Relaxed surfaces of NiWPd (Pmmn)

Miller indices refer to the conventional cell with roughly a = 2.7 Å, b = 3.8 Å, c = 8.0 Å. A slab's termination, or an adsorbate's site, needn't be the most stable one. Unless it was free, the lattice is the bulk crystal's, which may come from another functional.

A (001) slab (4 Ni, 4 Pd and 4 W atoms), relaxed in r2SCAN:
12
Lattice="2.7004 0 0 0 3.7772 0 0 0 29.1752" pbc="T T F"
Pd 0.675 0.944 7.398
W 2.025 2.833 8.77
Ni 0.675 0.944 10.016
Ni 2.025 2.833 11.198
W 0.675 0.944 12.45
Pd 2.025 2.833 13.838
Pd 0.675 0.944 15.337
W 2.025 2.833 16.725
Ni 0.675 0.944 17.977
Ni 2.025 2.833 19.159
W 0.675 0.944 20.405
Pd 2.025 2.833 21.777

A (110) slab (10 Ni, 10 Pd and 10 W atoms), relaxed in r2SCAN:
30
Lattice="4.6432 0 0 0 7.9669 0 0 0 23.5269" pbc="T T F"
Pd 0.423 3.21 7.262
Pd 2.744 4.757 7.262
Ni 0.331 0.571 7.527
W 2.711 1.846 7.491
W 0.389 6.121 7.491
Ni 2.653 7.396 7.527
W 1.146 1.863 9.522
Pd 3.478 3.262 9.535
Pd 1.157 4.705 9.535
W 3.468 6.104 9.522
Ni 3.451 0.625 9.634
Ni 1.129 7.342 9.634
Ni 1.878 0.599 11.763
W 4.199 1.866 11.763
Pd 1.878 3.243 11.763
Pd 4.199 4.724 11.763
W 1.878 6.101 11.763
Ni 4.199 7.368 11.763
Ni 0.305 0.625 13.893
Ni 2.626 7.342 13.893
W 2.609 1.863 14.005
Pd 0.277 3.262 13.992
Pd 2.599 4.705 13.992
W 0.288 6.104 14.005
Ni 3.425 0.571 16
W 1.045 1.846 16.036
W 3.366 6.121 16.036
Ni 1.103 7.396 16
Pd 3.333 3.21 16.265
Pd 1.011 4.757 16.265
